Relaxed structures: F-43m ZnS(110) on Pbcn BiVO4(010)

4 cells of ZnS(110) on 3 of BiVO4(010), with [001] along [001]; the film is strained by −1.0% and −2.1% in the plane and +1.4% along its normal. The learned potential PET-MAD placed the film on the substrate, for up to three pairs of terminations. DFT then relaxed up to 6 Å on each side of the interface, with the rest of the substrate held and the rest of the film rigid, and the same atoms of each slab alone.

The interface (24 Bi, 96 O, 40 S, 24 V and 40 Zn atoms), relaxed in r2SCAN+rVV10:
224
Lattice="0 5.2567 0 -15.0413 0 0 0 0 56" pbc="T T F"
O -11.775 0.197 7.005
O -6.762 0.197 7.005
O -1.748 0.197 7.005
O -13.301 2.43 7.011
O -8.287 2.43 7.011
O -3.273 2.43 7.011
V -12.535 1.311 7.96
V -7.521 1.311 7.96
V -2.508 1.311 7.96
Bi -10.027 3.939 7.98
Bi -5.013 3.939 7.98
Bi 0.001 3.939 7.98
O -13.811 0.415 8.878
O -8.797 0.415 8.878
O -3.784 0.415 8.878
O -11.254 2.207 8.873
O -6.24 2.207 8.873
O -1.226 2.207 8.873
O -13.842 3.08 9.724
O -8.829 3.08 9.724
O -3.815 3.08 9.724
O -11.226 4.799 9.721
O -6.212 4.799 9.721
O -1.198 4.799 9.721
V -12.535 3.944 10.562
V -7.521 3.944 10.562
V -2.508 3.944 10.562
Bi -10.028 1.316 10.671
Bi -5.014 1.316 10.671
Bi 0 1.316 10.671
O -11.82 2.84 11.595
O -6.806 2.84 11.595
O -1.792 2.84 11.595
O -13.249 5.048 11.596
O -8.235 5.048 11.596
O -3.222 5.048 11.596
O -10.765 0.214 12.951
O -5.751 0.214 12.951
O -0.737 0.214 12.951
O -14.304 2.415 12.951
O -9.29 2.415 12.951
O -4.276 2.415 12.951
Bi -12.534 3.942 13.846
Bi -7.521 3.942 13.846
Bi -2.507 3.942 13.846
V -10.027 1.314 13.998
V -5.014 1.314 13.998
V 0 1.314 13.998
O -13.762 0.438 14.854
O -8.749 0.438 14.854
O -3.735 0.438 14.854
O -11.306 2.19 14.854
O -6.293 2.19 14.854
O -1.279 2.19 14.854
O -13.762 3.066 15.664
O -8.749 3.066 15.664
O -3.735 3.066 15.664
O -11.306 4.819 15.664
O -6.293 4.819 15.664
O -1.279 4.819 15.664
V -10.027 3.942 16.519
V -5.014 3.942 16.519
V 0 3.942 16.519
Bi -12.534 1.314 16.672
Bi -7.521 1.314 16.672
Bi -2.507 1.314 16.672
O -10.765 2.842 17.567
O -5.751 2.842 17.567
O -0.737 2.842 17.567
O -14.304 5.043 17.567
O -9.29 5.043 17.567
O -4.276 5.043 17.567
O -11.797 0.214 18.913
O -6.783 0.214 18.913
O -1.77 0.214 18.913
O -13.272 2.415 18.913
O -8.258 2.415 18.913
O -3.244 2.415 18.913
Bi -10.027 3.942 19.808
Bi -5.014 3.942 19.808
Bi 0 3.942 19.808
V -12.534 1.314 19.961
V -7.521 1.314 19.961
V -2.507 1.314 19.961
O -13.813 0.438 20.817
O -8.799 0.438 20.817
O -3.786 0.438 20.817
O -11.256 2.19 20.817
O -6.242 2.19 20.817
O -1.228 2.19 20.817
O -13.813 3.066 21.626
O -8.799 3.066 21.626
O -3.786 3.066 21.626
O -11.256 4.819 21.626
O -6.242 4.819 21.626
O -1.228 4.819 21.626
V -12.534 3.942 22.482
V -7.521 3.942 22.482
V -2.507 3.942 22.482
Bi -10.027 1.314 22.634
Bi -5.014 1.314 22.634
Bi 0 1.314 22.634
O -11.797 2.842 23.529
O -6.783 2.842 23.529
O -1.77 2.842 23.529
O -13.272 5.043 23.529
O -8.258 5.043 23.529
O -3.244 5.043 23.529
O -14.289 2.372 24.842
O -10.664 0.183 24.851
O -5.692 0.205 24.947
O -0.794 0.219 24.869
O -4.337 2.406 24.902
O -9.229 2.471 24.932
Bi -12.567 3.904 25.77
Bi -7.609 3.925 25.762
Bi -2.597 3.929 25.768
V -10.024 1.315 25.909
V -0.032 1.307 25.892
V -5.024 1.314 26.001
O -3.606 0.476 26.718
O -11.364 2.128 26.672
O -6.469 2.249 26.677
O -13.877 0.361 26.766
O -1.298 2.194 26.752
O -8.826 0.545 26.905
O -13.749 3.026 27.496
O -3.952 3.001 27.488
O -11.408 4.73 27.637
O -8.669 3.267 27.741
O -1.327 4.805 27.743
O -5.96 5.215 27.687
V -15.004 3.871 28.441
V -4.933 4.04 28.517
Bi -12.59 1.262 28.558
Bi -2.424 1.293 28.578
Bi -7.483 1.521 28.554
V -10.173 3.842 28.56
O -10.814 2.485 29.267
O -0.589 2.631 29.31
O -6.037 3.109 29.341
O -3.801 4.713 29.602
O -14.208 4.841 29.573
O -9.835 4.852 29.818
S -1.466 1.037 31.477
S -12.567 1.282 31.489
S -5.115 1.349 31.514
S -8.71 1.583 31.549
Zn -14.47 -0.001 31.577
Zn -10.524 0.204 31.635
Zn -3.422 5.131 31.672
Zn -6.979 0.305 32.126
Zn -1.344 2.415 33.338
Zn -12.574 2.567 33.412
S -14.514 3.811 33.382
S -10.727 3.976 33.418
Zn -5.084 2.492 33.488
S -3.206 3.783 33.487
Zn -8.865 2.657 33.553
S -6.932 3.897 33.605
Zn -14.49 5.122 35.338
S -5.058 1.233 35.424
S -1.31 1.237 35.366
S -12.626 1.268 35.359
S -8.864 1.267 35.403
Zn -3.174 5.14 35.379
Zn -10.754 5.185 35.402
Zn -6.962 5.225 35.482
Zn -12.605 2.537 37.318
Zn -8.844 2.537 37.318
Zn -5.084 2.537 37.318
Zn -1.324 2.537 37.318
S -14.485 3.874 37.318
S -10.725 3.874 37.318
S -6.964 3.874 37.318
S -3.204 3.874 37.318
S -12.605 1.246 39.243
S -8.844 1.246 39.243
S -5.084 1.246 39.243
S -1.324 1.246 39.243
Zn -14.485 5.165 39.243
Zn -10.725 5.165 39.243
Zn -6.964 5.165 39.243
Zn -3.204 5.165 39.243
Zn -12.605 2.537 41.168
Zn -8.844 2.537 41.168
Zn -5.084 2.537 41.168
Zn -1.324 2.537 41.168
S -14.485 3.874 41.168
S -10.725 3.874 41.168
S -6.964 3.874 41.168
S -3.204 3.874 41.168
S -12.605 1.246 43.093
S -8.844 1.246 43.093
S -5.084 1.246 43.093
S -1.324 1.246 43.093
Zn -14.485 5.165 43.093
Zn -10.725 5.165 43.093
Zn -6.964 5.165 43.093
Zn -3.204 5.165 43.093
Zn -12.604 2.55 44.988
Zn -8.844 2.55 44.988
Zn -5.083 2.55 44.988
Zn -1.323 2.55 44.988
S -14.484 3.895 45.041
S -10.724 3.895 45.041
S -6.963 3.895 45.041
S -3.203 3.895 45.041
S -12.604 1.243 46.911
S -8.844 1.243 46.911
S -5.084 1.243 46.911
S -1.323 1.243 46.911
Zn -14.484 5.155 47.028
Zn -10.724 5.155 47.028
Zn -6.964 5.155 47.028
Zn -3.203 5.155 47.028
Zn -12.609 2.917 48.432
Zn -8.849 2.917 48.432
Zn -5.088 2.917 48.432
Zn -1.328 2.917 48.432
S -14.488 3.978 49.008
S -10.728 3.978 49.008
S -6.968 3.978 49.008
S -3.207 3.978 49.008

The strained slab of F-43m ZnS(110) alone (40 S and 40 Zn atoms), relaxed in r2SCAN+rVV10:
80
Lattice="0 5.2567 0 -15.0413 0 0 0 0 30.72" pbc="T T F"
S -12.6 1.362 6.557
S -8.841 1.363 6.557
S -5.081 1.363 6.557
S -1.321 1.361 6.559
Zn -14.482 0.303 7.134
Zn -10.721 0.303 7.133
Zn -6.961 0.303 7.132
Zn -3.202 0.303 7.133
Zn -12.598 2.539 8.538
Zn -8.836 2.54 8.538
Zn -5.076 2.541 8.538
Zn -1.317 2.54 8.539
S -14.478 3.884 8.656
S -10.717 3.884 8.655
S -6.956 3.886 8.655
S -3.197 3.886 8.656
S -12.597 1.279 10.527
S -8.838 1.28 10.527
S -5.076 1.28 10.526
S -1.317 1.279 10.527
Zn -14.478 5.192 10.577
Zn -10.717 5.192 10.577
Zn -6.957 5.193 10.577
Zn -3.196 5.192 10.577
Zn -12.598 2.549 12.473
Zn -8.837 2.549 12.473
Zn -5.077 2.549 12.473
Zn -1.317 2.549 12.473
S -14.478 3.886 12.473
S -10.717 3.886 12.473
S -6.957 3.886 12.473
S -3.197 3.886 12.473
S -12.598 1.258 14.398
S -8.837 1.258 14.398
S -5.077 1.258 14.398
S -1.317 1.258 14.398
Zn -14.478 5.177 14.398
Zn -10.717 5.177 14.398
Zn -6.957 5.177 14.398
Zn -3.197 5.177 14.398
Zn -12.598 2.549 16.324
Zn -8.837 2.549 16.324
Zn -5.077 2.549 16.324
Zn -1.317 2.549 16.324
S -14.478 3.886 16.324
S -10.717 3.886 16.324
S -6.957 3.886 16.324
S -3.197 3.886 16.324
S -12.598 1.258 18.249
S -8.837 1.258 18.249
S -5.077 1.258 18.249
S -1.317 1.258 18.249
Zn -14.478 5.177 18.249
Zn -10.717 5.177 18.249
Zn -6.957 5.177 18.249
Zn -3.197 5.177 18.249
Zn -12.597 2.562 20.143
Zn -8.837 2.562 20.143
Zn -5.076 2.562 20.143
Zn -1.316 2.562 20.143
S -14.477 3.907 20.197
S -10.716 3.907 20.197
S -6.956 3.907 20.197
S -3.196 3.907 20.197
S -12.597 1.255 22.067
S -8.837 1.255 22.067
S -5.077 1.255 22.067
S -1.316 1.255 22.067
Zn -14.477 5.167 22.183
Zn -10.717 5.167 22.183
Zn -6.956 5.167 22.183
Zn -3.196 5.167 22.183
Zn -12.602 2.929 23.587
Zn -8.842 2.929 23.587
Zn -5.081 2.929 23.587
Zn -1.321 2.929 23.587
S -14.481 3.99 24.163
S -10.721 3.99 24.163
S -6.96 3.99 24.163
S -3.2 3.99 24.163
